Relaxed surfaces of In3Li3Sn5 (P-43m)

Miller indices refer to the conventional cell with roughly a = 6.6 Å. A slab's termination, or an adsorbate's site, needn't be the most stable one. Unless it was free, the lattice is the bulk crystal's, which may come from another functional.

A (111) slab (9 In, 9 Li and 15 Sn atoms), relaxed in r2SCAN with the first 11 atoms held:
33
Lattice="9.4609 0 0 4.7304 8.1934 0 0 0 23.996" pbc="T T F"
Li 4.73 0 11.032
Li 2.365 4.097 11.032
Li 7.096 4.097 11.032
Sn 2.303 1.33 11.973
Sn 7.158 1.33 11.973
Sn 4.73 5.534 11.973
Sn 9.461 5.462 12.074
Sn 4.73 2.731 12.964
In 9.461 2.731 12.964
In 7.096 6.828 12.964
In 11.826 6.828 12.964
Li 9.461 2.59 7.669
Li 6.973 6.899 7.669
Li 11.949 6.899 7.669
Sn 7.115 4.108 7.864
Sn 11.806 4.108 7.864
Sn 9.461 8.171 7.864
Sn 0 0 9.051
In 2.532 1.462 9.079
In 6.929 1.462 9.079
In 4.73 5.27 9.079
Sn 9.461 5.462 9.183
Li 2.322 1.34 14.817
Li 7.139 1.34 14.817
Li 4.73 5.512 14.817
Sn 9.461 2.577 15.942
Sn 6.963 6.905 15.942
Sn 11.959 6.905 15.942
Sn 4.73 2.731 16.01
In 7.187 4.149 16.331
In 11.735 4.149 16.331
In 9.461 8.088 16.331
Sn 0 0 17.375

A (111) slab (18 In, 18 Li and 30 Sn atoms), relaxed in r2SCAN with the first 28 atoms held:
66
Lattice="9.4609 0 0 0 16.3867 0 0 0 25.9272" pbc="T T F"
Li 4.73 0 11.032
Li 2.365 4.097 11.032
Li 7.096 4.097 11.032
Li 0 8.193 11.032
Li 2.365 12.29 11.032
Li 7.096 12.29 11.032
Sn 0 2.659 11.973
Sn 2.427 6.864 11.973
Sn 7.034 6.864 11.973
Sn 4.73 10.853 11.973
Sn 2.303 15.057 11.973
Sn 7.158 15.057 11.973
Sn 4.73 2.731 12.074
Sn 0 10.924 12.074
In 2.365 1.366 12.964
In 7.096 1.366 12.964
Sn 0 5.462 12.964
In 4.73 5.462 12.964
In 2.365 9.559 12.964
In 7.096 9.559 12.964
In 0 13.656 12.964
Sn 4.73 13.656 12.964
Li 0 2.731 14.895
Li 2.365 6.828 14.895
Li 7.096 6.828 14.895
Li 4.73 10.924 14.895
Li 2.365 15.021 14.895
Li 7.096 15.021 14.895
Li 2.38 1.31 7.744
Li 7.112 9.463 7.693
Li 0.099 13.732 7.747
Sn 4.886 0.047 7.889
Sn 2.509 4.113 7.938
Sn 0.164 8.239 7.917
Sn 2.426 12.169 7.934
Sn 7.104 4.023 7.97
Sn 7.158 12.268 7.952
In 0.069 2.874 9.043
In 7.361 6.705 9.023
In 2.65 14.897 9.025
In 2.317 6.743 9.051
Sn 4.829 8.111 9.07
In 4.779 11.014 9.053
In 7.026 14.955 9.056
Sn 0.1 16.36 9.134
Sn 4.792 2.713 9.165
Sn 0.055 10.907 9.167
Sn 7.132 1.476 15.926
Sn 4.825 5.425 15.925
Sn 2.451 9.602 15.92
Sn 0.085 13.605 15.911
Sn 2.239 1.272 16.008
Sn 9.378 5.412 16.027
Sn 6.95 9.491 15.986
Sn 4.634 13.61 16.084
In 0.016 8.277 16.392
In 2.431 4.085 16.456
In 7.154 12.277 16.527
In 4.784 0.074 16.568
Sn 4.633 8.039 17.198
In 2.245 12.184 17.224
Sn 9.282 16.258 17.161
In 7.008 4.13 17.257
Li 9.394 2.651 17.798
Li 4.699 10.793 17.831
Li 2.307 15.002 17.816

A (110) slab (9 In, 9 Li and 15 Sn atoms), relaxed in r2SCAN with the first 11 atoms held:
33
Lattice="6.6899 0 0 0 9.4609 0 0 0 26.2282" pbc="T T F"
Sn 1.716 4.73 11.9
Sn 1.716 0 12.025
Li 0 2.365 11.963
In 3.345 2.365 11.963
Li 0 7.096 11.963
In 3.345 7.096 11.963
In 0 0 14.328
Sn 4.973 2.303 14.328
Sn 0 4.73 14.328
Li 3.345 4.73 14.328
Sn 4.973 7.158 14.328
Sn 1.529 4.73 6.796
Sn 1.475 0 7.092
Li 6.561 2.398 7.127
Li 6.561 7.063 7.127
In 2.897 2.441 7.736
In 2.897 7.02 7.736
In 0.199 4.73 9.441
Li 3.338 0 9.525
Sn 6.664 0 9.628
Sn 5.035 2.472 9.598
Sn 5.035 6.989 9.598
Sn 1.828 0 16.558
Li 6.654 2.318 16.769
In 3.424 2.391 16.778
Sn 1.687 4.73 16.783
In 3.424 7.07 16.778
Li 6.654 7.143 16.769
Sn 6.487 0 18.621
In 6.107 4.73 18.606
Li 3.079 0 19.231
Sn 4.872 2.267 19.359
Sn 4.872 7.193 19.359

A (221) slab (15 In, 15 Li and 25 Sn atoms), relaxed in r2SCAN with the first 19 atoms held:
55
Lattice="9.4609 0 0 4.7304 14.1913 0 0 0 25.4898" pbc="T T F"
Sn 2.303 3.112 11.058
Sn 7.158 3.112 11.058
Sn 4.73 4.73 11.63
In 9.461 4.73 11.63
Li 7.096 11.826 11.63
Li 11.826 11.826 11.63
Sn 4.73 13.465 12.143
Sn 9.461 13.424 12.261
In 2.365 0.788 12.745
In 7.096 0.788 12.745
Li 4.73 7.884 12.745
Sn 7.158 9.419 13.288
Sn 11.764 9.419 13.288
Li 2.365 3.942 13.86
Li 7.096 3.942 13.86
Sn 4.73 11.038 13.86
In 9.461 11.038 13.86
Sn 9.461 5.581 14.373
Sn 4.73 5.54 14.491
Li 7.057 13.147 6.964
Li 11.864 13.147 6.964
Sn 9.461 0.658 7.34
Sn 4.73 0.487 7.578
In 2.297 1.621 8.626
In 7.164 1.621 8.626
Li 9.461 9.505 8.576
Sn 7.043 10.949 8.666
Sn 11.879 10.949 8.666
In 4.73 12.613 9.329
Sn 9.461 12.46 9.515
Li 2.24 5.699 9.669
Li 7.221 5.699 9.669
Sn 4.73 6.985 9.71
Li 4.73 1.505 10.409
Sn 9.461 7.322 10.492
In 6.923 8.737 10.479
In 11.999 8.737 10.479
Li 4.73 14.172 14.87
In 7.131 7.114 15.034
In 11.791 7.114 15.034
Sn 2.274 1.62 15.617
Sn 7.187 1.62 15.617
In 4.73 2.981 15.729
Li 7.12 10.001 16.117
Li 11.802 10.001 16.117
Sn 9.461 3.287 16.282
Sn 9.461 11.815 16.734
Sn 4.73 11.692 16.839
In 7.072 13.259 16.779
In 11.85 13.259 16.779
Li 9.461 5.775 17.69
In 4.73 8.944 17.779
Sn 9.461 9.211 17.869
Sn 7.165 7.5 17.977
Sn 11.756 7.5 17.977

A (211) slab (12 In, 12 Li and 20 Sn atoms), relaxed in r2SCAN with the first 16 atoms held:
44
Lattice="9.4609 0 0 0 11.5872 0 0 0 25.3003" pbc="T T F"
Li 4.73 1.931 11.303
Sn 0 7.725 11.303
In 4.73 7.725 11.303
Sn 0 10.698 11.303
Sn 4.73 10.596 11.374
Sn 2.303 2.871 12.632
Sn 7.158 2.871 12.632
In 2.365 0 12.668
In 7.096 0 12.668
Li 2.365 5.794 12.668
Li 7.096 5.794 12.668
In 0 3.862 14.034
Sn 4.73 3.862 14.034
Sn 4.73 6.835 14.034
Li 0 9.656 14.034
Sn 0 6.734 14.105
Sn 2.491 9.164 7.413
Sn 6.97 9.164 7.413
Li 2.345 0.852 8.024
Li 7.116 0.852 8.024
Sn 4.73 2.56 8.054
In 0 10.675 8.357
Sn 4.73 10.956 8.531
Sn 0 2.111 9.184
Li 0 5.257 9.267
Sn 2.41 6.876 9.677
Sn 7.051 6.876 9.677
In 2.537 3.614 9.761
In 6.924 3.614 9.761
Li 2.374 9.664 10.278
Li 7.086 9.664 10.278
Li 2.228 1.989 15.445
Li 7.233 1.989 15.445
In 2.362 7.683 15.473
In 7.099 7.683 15.473
Sn 2.265 10.639 15.544
Sn 7.196 10.639 15.544
In 4.73 0.305 16.251
Li 4.73 6.249 16.819
Sn 0 3.099 16.931
Sn 4.73 3.209 16.916
In 2.205 4.911 16.877
In 7.256 4.911 16.877
Sn 0 0.049 17.241

A (110) slab (18 In, 18 Li and 30 Sn atoms), relaxed in r2SCAN:
66
Lattice="9.4609 0 0 0 13.3797 0 0 0 28.6555" pbc="T T F"
Sn 4.73 11.845 6.909
Li 2.364 0.113 7.163
Li 7.097 0.113 7.163
Sn 0 11.844 7.231
In 2.466 10.464 7.857
In 6.994 10.464 7.857
Li 0 3.442 9.117
Sn 2.358 1.783 9.423
Sn 7.103 1.783 9.423
In 4.73 0.021 9.455
Sn 0 6.363 9.453
Sn 2.25 8.202 9.557
Sn 7.211 8.202 9.557
Li 0 10.09 9.642
Sn 0 13.373 9.733
In 4.73 6.986 10.024
Li 2.36 0.002 11.771
Li 7.101 0.002 11.771
Sn 4.73 11.64 11.809
In 2.361 3.222 11.879
In 7.099 3.222 11.879
Sn 4.73 4.887 11.947
In 2.382 9.934 11.938
In 7.079 9.934 11.938
Sn 0 4.844 12.021
Li 2.249 6.601 12.019
Li 7.212 6.601 12.019
Sn 0 11.565 12.131
Li 4.73 10.018 14.244
Sn 2.335 1.637 14.302
Sn 7.126 1.637 14.302
In 0 6.641 14.298
Sn 4.73 13.274 14.277
Li 4.73 3.328 14.411
Sn 4.73 6.585 14.378
Sn 2.335 8.327 14.353
Sn 7.126 8.327 14.353
In 0 13.331 14.358
Sn 0 4.875 16.524
Sn 0 11.534 16.635
Li 2.249 13.291 16.636
Li 7.212 13.291 16.636
In 2.382 3.244 16.717
In 7.079 3.244 16.717
Sn 4.73 11.577 16.709
Sn 4.73 4.951 16.847
In 2.361 9.912 16.777
In 7.099 9.912 16.777
Li 2.36 6.692 16.884
Li 7.101 6.692 16.884
In 4.73 0.296 18.632
Sn 0 6.684 18.922
Li 0 3.4 19.013
Sn 2.25 1.512 19.099
Sn 7.211 1.512 19.099
In 4.73 6.711 19.2
Sn 2.358 8.473 19.232
Sn 7.103 8.473 19.232
Sn 0 13.053 19.202
Li 0 10.132 19.538
In 2.466 3.774 20.798
In 6.994 3.774 20.798
Sn 0 5.155 21.424
Li 2.364 6.802 21.493
Li 7.097 6.802 21.493
Sn 4.73 5.155 21.746
